Relaxed point defects in CuIn2AsS2 (I-4m2)

Each is one defect in a periodic cell, named by the atoms that it adds and removes. Nearby atoms may have rearranged, and its site needn't be the most stable one. Unless it was free, the lattice is the bulk crystal's, which may come from another functional.

One interstitial As atom (As10Cu9In18S18, charge -2, atomic moments summing to 0.6 μB), loosely relaxed in r2SCAN:
55
Lattice="-6.1494 -6.1494 -8.4081 -6.1494 6.1494 -8.4081 6.1494 -6.1494 -8.4081" pbc="T T T"
As -6.221 -4.193 -21.023
In -6.266 -2.106 -19.462
In -2.073 -10.132 -19.281
In -2.067 -2.072 -19.062
In -2.066 -5.829 -19.006
S -4.34 -6.163 -17.866
S -4.386 -2.064 -17.887
S -8.244 -2.024 -17.948
S -1.705 -3.841 -17.199
Cu -4.813 -4.097 -16.847
Cu -12.23 -0.045 -16.79
Cu 0.063 -8.285 -16.652
Cu -8.225 -0.011 -16.742
Cu -4.188 -0.047 -16.749
S -2.167 -8.483 -15.802
S -2.042 -0.204 -15.715
S -10.234 -0.037 -15.525
S -6.217 0.024 -15.527
S -6.559 -4.038 -15.391
As -2.939 -4.367 -15.317
In -1.121 -6.254 -15.047
In -2.11 -2.2 -14.151
In -10.216 2.004 -14.064
In -6.081 -6.102 -13.955
In -10.207 -2.038 -13.985
In -6.252 -1.97 -13.965
As -3.747 -5.907 -12.87
As -0.085 -6.201 -12.586
As -4.037 2.128 -12.621
As -0.063 -2.2 -12.544
As -4.109 -1.989 -12.5
As -8.2 2.148 -12.458
As -8.248 -1.793 -12.275
In -3.889 -7.916 -11.287
In -4.141 -4.148 -11.016
In -0.099 -0.105 -11.042
In -4.024 0.098 -11.013
In -0.075 -4.243 -10.908
S -5.766 4.262 -9.73
S -6.108 -4.13 -9.455
S -2.127 -4.085 -9.454
S -5.938 -0.156 -9.486
S -2.059 0.016 -9.472
S 1.97 -4.139 -9.449
Cu -5.639 2.174 -8.604
Cu 1.857 -2.067 -8.357
Cu -2.233 2.093 -8.431
Cu -2.089 -2.038 -8.312
S -4.055 -2.064 -7.072
S -0.095 -1.98 -7.097
S -4.061 2.038 -7.021
In 4.081 -4.289 -5.888
In -0.032 -4.059 -5.676
In -4.005 -0.041 -5.503
As -1.972 -0.015 -3.885

One interstitial In atom (As9Cu9In19S18, charge +3), loosely relaxed in r2SCAN:
55
Lattice="-6.1494 -6.1494 -8.4081 -6.1494 6.1494 -8.4081 6.1494 -6.1494 -8.4081" pbc="T T T"
As -6.139 -4.106 -21.021
In -2.039 -10.248 -19.436
In -6.134 -6.116 -19.401
In -2.066 -6.109 -19.404
In -6.129 -2.092 -19.408
In -2.066 -2.088 -19.404
S -4.099 -6.149 -17.917
S -8.18 -2.033 -17.925
S -4.099 -2.039 -17.918
Cu -4.131 -4.097 -16.903
S -2.051 -8.269 -15.76
S -6.147 0.069 -15.761
S -2.053 0.068 -15.758
S -10.249 0.01 -15.692
S -6.245 -4.097 -15.607
S -1.952 -4.1 -15.609
In -2.011 -10.25 -14.219
In -1.877 -6.389 -14.186
In -4.095 -4.099 -14.249
In -10.246 -2.018 -14.224
In -6.319 -1.809 -14.183
In -1.874 -1.812 -14.183
As -4.101 -6.228 -12.659
As -4.097 -1.973 -12.653
As -4.102 2.049 -12.656
As 0.06 -6.178 -12.558
As -8.259 -2.021 -12.556
As 0.065 -2.025 -12.557
As -8.212 2.051 -12.612
In -4.099 -4.106 -10.953
In -0.009 -4.103 -11.028
In -4.102 0.124 -10.907
In -4.097 3.973 -10.91
S -6.151 -4.098 -9.559
S -2.047 -4.095 -9.561
S 2.051 -4.093 -9.586
S -6.166 -0.008 -9.51
S -2.036 -0.002 -9.51
S -6.164 4.115 -9.517
Cu 2.049 -6.11 -8.468
Cu 2.052 -2.079 -8.466
Cu -6.04 2.052 -8.502
Cu -2.168 2.059 -8.501
Cu -6.13 -6.121 -8.408
Cu -2.071 -6.117 -8.411
Cu -6.128 -2.081 -8.406
Cu -2.07 -2.077 -8.409
S 0.003 -2.119 -7.354
S -4.099 -2.058 -7.286
S -4.102 2.05 -7.234
In -4.1 -4.098 -5.811
In -0.043 -4.1 -5.812
In -0.176 -0.24 -5.777
In -4.1 -0.032 -5.815
As -2.112 -0.026 -4.147

One interstitial In atom (As9Cu9In19S18, charge +1), loosely relaxed in r2SCAN:
55
Lattice="-6.1494 -6.1494 -8.4081 -6.1494 6.1494 -8.4081 6.1494 -6.1494 -8.4081" pbc="T T T"
As -6.204 -4.143 -21.088
In -10.255 -1.985 -19.493
In -1.97 -10.263 -19.406
In -1.992 -6.181 -19.421
In -6.152 -6.099 -19.385
S -4.151 -2.662 -18.563
S -4.043 -6.378 -17.977
S -8.234 -2.037 -17.987
Cu -4.877 -4.465 -17.289
Cu 0.012 -8.152 -16.79
In -3.866 -2.292 -16.082
S -10.23 -0.02 -15.673
S -6.174 0.04 -15.716
S -2.026 -8.13 -15.643
S -6.377 -4.185 -15.641
S -1.928 0.013 -15.617
S -1.747 -3.968 -15.542
In -2.098 -10.19 -14.214
In -2.069 -6.061 -14.204
In -10.118 -2.051 -14.205
In -6.023 -2.035 -14.181
In -1.838 -1.976 -13.92
As -8.181 1.926 -12.703
As -0.009 -6.056 -12.62
As -4.111 -6.039 -12.603
As -8.076 -2.079 -12.609
As -4.125 2.071 -12.604
As -4.018 -2.003 -12.485
As 0.227 -2.027 -12.47
In -0.202 -8.178 -11.221
In -8.032 3.992 -11.201
In -4.1 0.057 -10.955
In 0.026 -4.099 -10.929
In -4.074 -4.043 -10.92
S -6.129 4.127 -9.584
S -6.129 -4.067 -9.478
S -2.016 -4.082 -9.486
S 2.125 -4.069 -9.531
S -6.144 0.047 -9.504
S -2.043 -0.008 -9.528
Cu -2.076 -6.155 -8.453
Cu -2.151 2.06 -8.49
Cu -6.083 -6.148 -8.447
Cu -2.052 -2.034 -8.373
Cu -6.017 2.103 -8.444
Cu 2.064 -2.134 -8.272
Cu 2.119 -5.722 -8
S -4.094 -2.031 -7.256
S 0.001 -2.047 -7.256
S -4.068 2.059 -7.247
In -4.126 -4.1 -5.823
In 0.008 -4.102 -5.829
In -4.1 0.007 -5.792
In -0.028 -0.048 -5.756
As -2.072 -0.009 -4.17

One interstitial In atom (As9Cu9In19S18, charge +2, atomic moments summing to 0.7 μB), relaxed in r2SCAN:
55
Lattice="-6.1494 -6.1494 -8.4081 -6.1494 6.1494 -8.4081 6.1494 -6.1494 -8.4081" pbc="T T T"
As -6.187 -4.161 -21.093
In -10.258 -1.997 -19.493
In -1.975 -10.292 -19.377
In -1.992 -6.168 -19.409
In -6.149 -6.102 -19.37
S -4.141 -2.598 -18.536
S -4.04 -6.388 -17.965
S -8.227 -2.04 -17.997
Cu -4.815 -4.448 -17.305
Cu 0.014 -8.145 -16.785
In -3.848 -2.272 -16.09
S -6.312 -4.12 -15.665
S -10.234 -0.023 -15.688
S -6.176 -0.025 -15.721
S -2.022 -8.138 -15.646
S -1.926 -0.026 -15.624
S -1.822 -3.91 -15.548
In -2.094 -10.193 -14.208
In -2.09 -6.069 -14.207
In -10.12 -2.046 -14.219
In -6.088 -2.03 -14.105
In -1.784 -1.953 -13.872
As -8.183 1.912 -12.719
As -4.117 -6.048 -12.601
As -0.015 -6.045 -12.643
As -8.12 -2.093 -12.564
As -4.124 2.059 -12.608
As -4.007 -1.998 -12.508
As 0.267 -2.04 -12.434
In -0.215 -8.179 -11.252
In -8.016 4 -11.248
In -4.074 -4.054 -10.93
In 0.023 -4.123 -10.911
In -4.1 0.062 -10.943
S -6.144 4.132 -9.599
S -6.122 -4.055 -9.475
S -2.022 -4.07 -9.478
S 2.117 -4.102 -9.497
S -2.042 -0.003 -9.507
S -6.147 0.054 -9.49
Cu -2.082 -6.152 -8.48
Cu -6.084 -6.143 -8.469
Cu -2.136 2.064 -8.479
Cu -2.049 -2.028 -8.363
Cu -6.067 2.117 -8.44
Cu 2.066 -2.151 -8.265
Cu 2.115 -5.794 -8.002
S -4.093 -2.03 -7.261
S 0.004 -2.047 -7.255
S -4.091 2.069 -7.263
In -4.122 -4.101 -5.843
In 0.017 -4.114 -5.838
In -4.105 0.012 -5.812
In -0.017 -0.028 -5.774
As -2.071 0.011 -4.201

S in place of one Cu atom (As9Cu8In18S19, charge +1), loosely relaxed in r2SCAN:
54
Lattice="-6.1494 -6.1494 -8.4081 -6.1494 6.1494 -8.4081 6.1494 -6.1494 -8.4081" pbc="T T T"
As -6.153 -4.116 -21.064
In -6.154 -2.07 -19.472
In -2.072 -6.176 -19.445
In -6.148 -6.147 -19.445
In -2.013 -2.133 -19.336
S -4.116 -6.159 -17.972
S -8.173 -2.087 -17.973
S -4.138 -2.093 -17.97
Cu 0.006 -8.082 -16.782
Cu -0.006 -4.217 -16.808
Cu -4.127 -4.133 -16.817
S 0.04 -11.621 -16.325
S -2.066 -8.181 -15.707
S -6.154 -4.144 -15.664
S -2.071 -4.144 -15.7
S -9.916 0.095 -15.687
S -2.403 0.057 -15.69
S -6.169 -0.03 -15.618
In -10.206 -2.067 -14.278
In -2.107 -2.068 -14.285
In -2.066 -10.199 -14.219
In -2.064 -6.162 -14.202
In -6.154 -2.122 -14.182
As -0.008 -1.968 -12.749
As -4.106 -6.264 -12.583
As 0 -6.156 -12.638
As -8.202 -2.102 -12.59
As -4.104 -2.104 -12.595
As -8.192 2.039 -12.59
As -4.088 2.032 -12.606
In 0.006 -4.039 -11.162
In -3.971 -4.195 -11.069
In 3.987 -4.194 -11.048
In -4.078 -0.027 -11.046
In -4.139 4.006 -10.943
S -1.965 -4.061 -9.592
S 1.971 -4.075 -9.582
S -6.146 -0.025 -9.603
S -2.035 -0.006 -9.571
S -6.123 -3.978 -9.461
S -6.146 3.933 -9.511
Cu -1.872 -6.165 -8.509
Cu 1.841 -6.178 -8.495
Cu -2.027 -2.034 -8.427
Cu 2.025 -2.042 -8.426
Cu -2.031 2.019 -8.414
S -0.002 -2.069 -7.266
S -4.073 -2.014 -7.288
S -4.08 2.014 -7.293
In 0.004 -4.089 -5.765
In -4.071 -4.012 -5.778
In -4.076 0.004 -5.782
In 0.003 -0.032 -5.785
As -2.032 -0.107 -4.165

S in place of one In atom (As9Cu9In17S19, charge +1), loosely relaxed in r2SCAN:
54
Lattice="-6.1494 -6.1494 -8.4081 -6.1494 6.1494 -8.4081 6.1494 -6.1494 -8.4081" pbc="T T T"
As -6.151 -4.26 -21.09
S -6.15 -6.142 -19.822
In -2.047 -2.053 -19.451
In -2.045 -10.25 -19.45
In -2.024 -6.151 -19.36
In -6.151 -2.149 -19.377
S -8.219 -2.066 -17.944
S -4.083 -2.065 -17.944
S -3.928 -6.149 -17.834
Cu -4.017 -8.152 -16.833
Cu -0.003 -8.209 -16.815
Cu -4.021 -4.151 -16.833
Cu -0.004 -4.084 -16.812
S -6.149 -4.091 -15.698
S -10.248 -0.001 -15.739
S -6.151 -0.002 -15.681
S -2.054 0 -15.739
S -2.006 -8.22 -15.634
S -2.008 -4.077 -15.631
In -2.043 -6.151 -14.178
In -6.153 -2.059 -14.223
In -10.169 -1.995 -14.236
In -2.135 -1.993 -14.236
As -0.002 -1.88 -12.671
As -4.116 -6.153 -12.628
As -8.181 -2.023 -12.594
As -4.125 -2.025 -12.595
As -8.18 2.02 -12.598
As -4.12 2.018 -12.595
As -0.002 -6.149 -12.544
In -4.107 -4.103 -11.042
In -0.001 -4.002 -10.963
In -4.13 -0.003 -10.951
In -4.106 4.092 -11.044
S -6.151 -4.087 -9.565
S -6.151 4.095 -9.567
S -2.071 -4.079 -9.533
S 2.068 -4.08 -9.534
S -6.152 0.006 -9.483
S -2.226 0 -9.424
Cu -2.031 -6.151 -8.438
Cu 2.027 -6.149 -8.438
Cu -2.133 -2.001 -8.426
Cu -2.138 2.001 -8.425
S -0.001 -2.063 -7.29
S -4.147 -2.069 -7.229
S -4.149 2.071 -7.224
In -4.02 -4.153 -5.833
In 4.014 -4.155 -5.831
In 0.003 -4.096 -5.815
In -4.113 -0.002 -5.771
In -0.003 -0.003 -5.848
As -2.039 -0.001 -4.22
Cu -0.002 0.001 -0.062

As in place of one Cu atom (As10Cu8In18S18, charge +2), relaxed in r2SCAN:
54
Lattice="-6.1494 -6.1494 -8.4081 -6.1494 6.1494 -8.4081 6.1494 -6.1494 -8.4081" pbc="T T T"
As -6.148 -6.142 -25.003
As -6.149 -4.165 -21.107
In -6.15 -2.088 -19.539
In -2.064 -6.15 -19.372
In -10.143 -2.032 -19.447
In -2.155 -2.026 -19.445
S -8.131 -2.08 -17.981
S -4.168 -2.08 -17.982
S -4.123 -6.15 -17.943
Cu -8.165 -4.113 -16.827
Cu -4.134 -4.112 -16.826
Cu 0.002 -8.187 -16.74
Cu 0.008 -4.117 -16.728
S -2.087 -8.216 -15.696
S -6.149 -4.101 -15.667
S -2.088 -4.096 -15.694
S -9.897 -0.005 -15.681
S -2.403 -0.007 -15.68
S -6.151 -0.002 -15.632
In -2.054 -6.158 -14.239
In -10.176 -2.092 -14.182
In -6.151 -2.073 -14.197
In -2.125 -2.095 -14.183
As 0 -6.152 -12.665
As -0.001 -1.993 -12.699
As -4.105 -6.155 -12.625
As -8.163 -2.04 -12.557
As -4.138 -2.045 -12.558
As -8.161 2.044 -12.553
As -4.135 2.037 -12.553
In 0.002 -4.069 -11.128
In -3.995 -4.125 -11.045
In 3.997 -4.12 -11.045
In -4.085 -0.007 -10.964
In 0.001 -0.005 -11.015
S -1.985 -4.07 -9.577
S 1.986 -4.07 -9.576
S -6.147 -4.091 -9.529
S -6.149 0.002 -9.5
S -2.025 -0.002 -9.536
S -6.148 4.108 -9.514
Cu -1.857 -6.151 -8.545
Cu 1.855 -6.153 -8.544
Cu -2.016 -2.044 -8.417
Cu 2.016 -2.043 -8.419
S -4.06 -2.066 -7.286
S 0 -2.059 -7.259
S -4.057 2.055 -7.284
In -4.024 -4.068 -5.773
In 0.001 -4.085 -5.785
In 4.026 -4.068 -5.775
In -4.095 -0.008 -5.829
In -0.001 -0.006 -5.82
As -2.045 -0.002 -4.215

As in place of one Cu atom (As10Cu8In18S18, charge +1, atomic moments summing to 0.6 μB), relaxed in r2SCAN:
54
Lattice="-6.1494 -6.1494 -8.4081 -6.1494 6.1494 -8.4081 6.1494 -6.1494 -8.4081" pbc="T T T"
As -6.146 -4.192 -21.142
In -6.146 -2.116 -19.566
In -10.141 -1.992 -19.473
In -2.152 -1.984 -19.475
In -2.043 -10.206 -19.372
In -2.065 -6.142 -19.42
S -4.119 -6.138 -17.962
S -8.123 -2.065 -18.002
S -4.169 -2.071 -18.004
Cu 0 -8.16 -16.813
Cu 0.001 -4.162 -16.79
Cu -8.165 -4.096 -16.833
Cu -4.13 -4.101 -16.832
As 0 -0.482 -16.291
S -2.077 -8.189 -15.695
S -6.147 -4.079 -15.668
S -2.077 -4.11 -15.701
S -2.44 -0.05 -15.651
S -9.85 -0.035 -15.657
S -6.143 0.024 -15.629
In -6.148 -6.129 -14.207
In -2.065 -6.149 -14.22
In -2.104 -2.112 -14.182
In -6.156 -2.045 -14.183
As 0.002 -6.157 -12.658
As -0.005 -2.039 -12.664
As -4.106 -6.081 -12.599
As -4.126 -2.052 -12.57
As -8.192 -2.045 -12.579
As -8.18 2.076 -12.574
As -4.113 2.069 -12.573
In 0 -4.097 -11.082
In -4.111 -4.066 -10.958
In -4.083 0.003 -11.007
In 0.001 -0.021 -11.028
S -2.009 -4.057 -9.571
S 2.01 -4.061 -9.57
S -6.151 0.005 -9.555
S -2.029 0.015 -9.552
S -6.15 3.997 -9.568
S -6.153 -4.027 -9.504
Cu -1.834 -6.131 -8.551
Cu 1.846 -6.138 -8.552
Cu -2.021 -2.025 -8.413
Cu 2.022 -2.028 -8.415
S -4.072 -2.033 -7.287
S 0.001 -2.026 -7.256
S -4.071 2.045 -7.298
In -4.025 -4.076 -5.827
In 0.003 -4.058 -5.781
In 4.032 -4.082 -5.826
In -4.083 0.008 -5.814
In -4.064 4.051 -5.789
As -2.043 0.076 -4.193

Cu in place of one S atom (As9Cu10In18S17, charge +1), loosely relaxed in r2SCAN:
54
Lattice="-6.1494 -6.1494 -8.4081 -6.1494 6.1494 -8.4081 6.1494 -6.1494 -8.4081" pbc="T T T"
As -6.187 -4.073 -21.037
In -2.002 -2.082 -19.456
In -2.039 -10.253 -19.442
In -2.087 -6.224 -19.364
In -6.173 -2.039 -19.445
S -8.216 -2.057 -17.957
S -4.11 -1.983 -17.959
S -4.281 -6.034 -17.802
Cu -3.666 -3.97 -17.039
Cu -4.066 -8.165 -16.815
Cu -6 -4.412 -16.263
S -2.019 -8.19 -15.68
S -6.119 -0.094 -15.721
S -10.233 -0.018 -15.658
S -2.008 -0.006 -15.68
S -1.926 -4.093 -15.612
In -6.175 -2.398 -14.514
In -2.068 -6.175 -14.172
In -2.048 -2.016 -14.159
In -10.232 -2.037 -14.143
As -4.159 -6.182 -12.651
As -4.186 -2.144 -12.713
As -0.023 -6.119 -12.573
As -8.128 -2.076 -12.643
As 0.003 -2.031 -12.562
As -8.237 1.971 -12.558
As -4.128 1.983 -12.629
In -4.195 -0.099 -11.087
In -4.144 4.047 -11.067
In -4.115 -4.136 -11.048
In -0.019 -4.079 -10.975
In -0.077 0.044 -11.039
S -6.147 -4.107 -9.546
S -2.088 -4.107 -9.548
S 2.056 -4.054 -9.541
S -6.171 -0.024 -9.515
S -2.1 -0.036 -9.54
S -6.142 4.088 -9.538
Cu -2.277 2.031 -8.606
Cu -6.1 -6.146 -8.419
Cu -2.013 -6.12 -8.383
Cu 2.101 -6.078 -8.415
Cu -6.08 -2.075 -8.402
Cu -2.003 -2.065 -8.363
Cu -6.076 2.033 -8.416
S 0.019 -2.165 -7.253
S -4.071 -2.068 -7.237
S -4.107 2.039 -7.197
In -0.053 0.015 -5.911
In -0.057 -4.232 -5.797
In -4.11 -4.124 -5.784
In 4.06 -4.101 -5.826
In -4.118 -0.037 -5.75
As -2.043 -0.016 -4.201

Cu in place of one S atom (As9Cu10In18S17, charge -1), loosely relaxed in r2SCAN:
54
Lattice="-6.1494 -6.1494 -8.4081 -6.1494 6.1494 -8.4081 6.1494 -6.1494 -8.4081" pbc="T T T"
As -6.151 -4.105 -20.96
In -2.025 -10.252 -19.516
In -2.021 -6.221 -19.418
In -6.15 -2.063 -19.363
In -10.281 -1.987 -19.436
In -2.016 -1.992 -19.44
In -6.148 -6.137 -19.346
S -4.087 -6.157 -17.882
S -8.217 -2.02 -17.898
S -4.081 -2.02 -17.901
Cu -3.742 -4.083 -17.031
Cu 0.001 -12.28 -16.811
Cu -0.001 -8.226 -16.807
Cu -0.003 -4.102 -16.782
Cu -6.164 -4.115 -16.281
S -6.149 0.138 -15.693
S -2.028 -8.206 -15.615
S -1.982 -4.097 -15.559
S -10.271 0.005 -15.616
S -2.028 0.006 -15.618
In -6.131 -6.02 -14.657
In -6.166 -2.197 -14.661
In -2.079 -6.182 -14.097
In -10.222 -2.013 -14.087
In -2.087 -2.015 -14.095
As -4.23 -6.152 -12.686
As -8.065 -2.041 -12.685
As -4.244 -2.036 -12.693
As 0.002 -6.149 -12.521
As -0.007 -2.043 -12.515
As -8.199 2.038 -12.53
As -4.099 2.046 -12.532
In -4.124 -4.091 -11.108
In -4.128 -0.066 -11.015
In 0 -4.099 -10.92
S -6.149 -4.1 -9.563
S -2.122 -4.087 -9.561
S 2.121 -4.087 -9.561
S -6.148 -0.005 -9.497
S -2.064 -0.002 -9.475
S -6.15 4.104 -9.509
Cu -2.425 2.066 -8.621
Cu -2.067 -6.1 -8.346
Cu 2.066 -6.101 -8.349
Cu -2.066 -2.083 -8.339
Cu 2.065 -2.085 -8.337
S -0.001 -2.199 -7.274
S -4.121 -2.058 -7.207
S -4.175 2.055 -7.145
In -4.078 -4.102 -5.739
In -0.001 -4.112 -5.729
In 4.077 -4.102 -5.741
In -4.064 -0.034 -5.689
As -1.906 -0.008 -4.286

Cu in place of one S atom (As9Cu10In18S17, charge -3), loosely relaxed in r2SCAN:
54
Lattice="-6.1494 -6.1494 -8.4081 -6.1494 6.1494 -8.4081 6.1494 -6.1494 -8.4081" pbc="T T T"
In -4.193 -8.103 -22.353
As -6.15 -4.073 -20.917
In -6.148 -5.714 -18.809
In -6.153 -2.497 -18.745
S -3.767 -6.159 -17.89
S -8.561 -2.023 -17.896
S -3.745 -2.019 -17.888
Cu -3.501 -4.089 -16.934
Cu -0.001 -12.287 -16.806
Cu -4.016 -8.237 -16.835
Cu -0.001 -8.209 -16.797
Cu -0.002 -4.095 -16.751
Cu -6.148 -4.122 -16.654
S -6.15 0.064 -15.835
S -2.005 -8.186 -15.582
S -10.303 0 -15.576
S -1.998 0.007 -15.577
S -1.857 -4.094 -15.365
In -6.136 -5.892 -14.837
In -6.167 -2.332 -14.843
In -2.002 -10.239 -14.132
In -1.954 -6.237 -13.942
In 1.96 -6.243 -13.947
In -1.963 -1.95 -13.946
As -4.273 -6.128 -12.797
As -8.03 -2.066 -12.796
As -4.279 -2.062 -12.801
As -8.149 2.038 -12.662
As -4.152 2.043 -12.663
As 0.005 -6.461 -12.191
As -0.003 -1.74 -12.199
In -8.152 -4.102 -11.167
In -4.148 -4.094 -11.166
In -0.002 -4.101 -11.059
In -8.068 -0.075 -11.133
In -4.225 -0.07 -11.136
S -6.15 -4.093 -9.589
S -2.162 -4.1 -9.622
S 2.16 -4.091 -9.624
S -6.146 0.014 -9.534
S -2.381 -0.013 -9.476
S -6.154 4.096 -9.546
Cu -2.651 2.053 -8.529
Cu -2.14 -6.109 -8.429
Cu 2.141 -6.097 -8.431
Cu -2.134 -2.096 -8.429
S 0 -2.132 -7.415
S -4.144 -2.045 -7.175
S -4.294 2.054 -6.957
In -0.002 -4.114 -5.937
In -4.15 -4.096 -5.724
As -1.873 0.016 -4.393
In -1.921 -1.989 -2.746
In 1.91 -1.985 -2.745

Cu in place of one S atom (As9Cu10In18S17, charge -2, atomic moments summing to 0.7 μB), loosely relaxed in r2SCAN:
54
Lattice="-6.1494 -6.1494 -8.4081 -6.1494 6.1494 -8.4081 6.1494 -6.1494 -8.4081" pbc="T T T"
In -4.156 -8.132 -22.395
As -6.15 -4.079 -20.895
In -6.146 -5.887 -18.987
In -6.155 -2.332 -18.918
S -3.858 -6.166 -17.875
S -8.475 -2.01 -17.872
S -3.833 -2.009 -17.869
Cu -3.586 -4.089 -16.966
Cu -0.001 -12.282 -16.807
Cu -4.019 -8.242 -16.785
Cu -0.001 -8.219 -16.798
Cu 0 -4.098 -16.774
Cu -6.151 -4.111 -16.689
S -6.151 0.089 -15.802
S -2 -8.198 -15.576
S -10.31 0.009 -15.571
S -1.993 0.013 -15.572
S -1.885 -4.1 -15.426
In -6.134 -5.894 -14.846
In -6.167 -2.316 -14.846
In -2.031 -10.242 -14.114
In -1.987 -6.215 -13.979
In 1.988 -6.218 -13.982
In -1.998 -1.98 -13.99
As -4.272 -6.129 -12.786
As -8.027 -2.067 -12.784
As -4.279 -2.062 -12.79
As -8.154 2.038 -12.615
As -4.146 2.046 -12.616
As 0.001 -6.37 -12.264
As -0.003 -1.852 -12.283
In -8.152 -4.104 -11.158
In -4.147 -4.094 -11.157
In -8.089 -0.085 -11.106
In -4.204 -0.079 -11.11
In -0.001 -4.107 -10.974
S -6.15 -4.096 -9.585
S -2.165 -4.092 -9.592
S 2.163 -4.089 -9.593
S -6.145 -0.002 -9.524
S -2.286 -0.018 -9.466
S -6.155 4.105 -9.536
Cu -2.566 2.053 -8.559
Cu -2.142 -6.09 -8.375
Cu 2.138 -6.087 -8.376
Cu -2.131 -2.095 -8.377
S 0 -2.147 -7.381
S -4.149 -2.053 -7.169
S -4.265 2.05 -7.017
In -0.001 -4.11 -5.882
In -4.12 -4.096 -5.706
As -1.874 0.015 -4.383
In -1.943 -1.979 -2.717
In 1.932 -1.973 -2.714

Cu in place of one As atom (As8Cu10In18S18, charge -2), loosely relaxed in r2SCAN:
54
Lattice="-6.1494 -6.1494 -8.4081 -6.1494 6.1494 -8.4081 6.1494 -6.1494 -8.4081" pbc="T T T"
In -4.621 -4.124 -22.357
Cu -6.955 -4.102 -21.126
In -6.242 -5.797 -19.451
In -2.078 -6.084 -19.386
In -6.261 -2.407 -19.44
In -10.124 -2.145 -19.384
In -2.083 -2.12 -19.384
S -4.162 -6.079 -17.963
S -4.164 -2.104 -17.963
S -8.228 -2.027 -17.756
Cu -0.012 -4.094 -16.759
Cu -4.095 -4.093 -16.745
S -2.17 -7.999 -15.943
S -2.17 -0.171 -15.927
S -6.157 -4.104 -15.575
S -2.051 -4.093 -15.608
S -10.292 0.035 -15.579
S -6.171 0.033 -15.571
In -1.355 -10.229 -15.11
In -1.997 -6.187 -14.183
In -1.995 -2 -14.183
In 1.956 -6.186 -14.118
In -6.153 -2.039 -14.127
In 1.959 -2.02 -14.127
As -8.266 2.049 -12.67
As -3.487 2.037 -12.653
As -4.076 -6.201 -12.568
As -8.231 -2.018 -12.561
As -4.075 -2.016 -12.569
As -0.047 -6.305 -12.486
As -0.041 -1.897 -12.49
In -0.046 -4.102 -11.142
In -4.059 -4.11 -11.023
In 4.043 -4.102 -11.026
In -3.975 0.072 -10.978
S -6.164 -4.091 -9.565
S 1.992 -4.093 -9.567
S -6.094 0.064 -9.594
S -6.097 4.052 -9.595
S -2.055 -4.098 -9.521
S -2.064 -0.038 -9.363
Cu 1.837 -6.181 -8.544
Cu 1.836 -2.009 -8.543
Cu -6.124 -1.979 -8.387
Cu -6.131 6.096 -8.385
Cu -2.078 -6.093 -8.346
Cu -2.092 -2.112 -8.325
Cu -2.115 2.033 -8.285
S -4.149 -2.098 -7.155
S -0.021 -2.09 -7.161
S -4.156 2.043 -7.141
In -0.003 -0.018 -5.718
In 0.268 -4.105 -5.631
As -2.08 -0.036 -4.15

Cu in place of one As atom (As8Cu10In18S18, charge -1, atomic moments summing to 0.6 μB), loosely relaxed in r2SCAN:
54
Lattice="-6.1494 -6.1494 -8.4081 -6.1494 6.1494 -8.4081 6.1494 -6.1494 -8.4081" pbc="T T T"
In -4.559 -4.109 -22.422
Cu -6.932 -4.102 -21.107
In -2.067 -6.085 -19.401
In -6.238 -5.794 -19.366
In -6.246 -2.416 -19.357
In -10.136 -2.144 -19.401
In -2.071 -2.118 -19.4
S -4.143 -6.082 -17.952
S -4.146 -2.102 -17.953
S -8.234 -2.027 -17.762
Cu -0.012 -4.096 -16.771
Cu -4.089 -4.093 -16.738
S -2.161 -8.019 -15.923
S -2.163 -0.174 -15.915
S -6.157 -4.101 -15.585
S -2.038 -4.098 -15.598
S -10.296 0.026 -15.594
S -6.169 0.029 -15.58
In -1.351 -10.245 -15.106
In -2.015 -6.188 -14.173
In -2.016 -2.01 -14.171
In 1.967 -6.185 -14.112
In -6.157 -2.041 -14.135
In 1.965 -2.019 -14.119
As -8.263 2.049 -12.678
As -3.496 2.044 -12.674
As -4.085 -6.196 -12.566
As -8.231 -2.018 -12.565
As -4.087 -2.015 -12.568
As -0.049 -6.338 -12.483
As -0.048 -1.871 -12.484
In -0.07 -4.106 -11.12
In -4.081 -4.106 -11.023
In 4.037 -4.1 -11.031
In -3.988 0.08 -10.998
S -6.18 -4.095 -9.56
S 1.974 -4.093 -9.579
S -6.096 0.067 -9.6
S -6.099 4.043 -9.602
S -2.07 -4.096 -9.516
S -2.081 -0.03 -9.365
Cu 1.862 -6.173 -8.534
Cu 1.864 -2.017 -8.535
Cu -6.127 -1.981 -8.411
Cu -6.133 6.086 -8.408
Cu -2.088 -6.093 -8.341
Cu -2.098 -2.105 -8.328
Cu -2.119 2.037 -8.282
S -4.149 -2.081 -7.178
S -0.019 -2.08 -7.173
S -4.168 2.045 -7.131
In 0.256 -4.101 -5.655
In -0.005 -0.013 -5.727
As -2.077 -0.033 -4.154
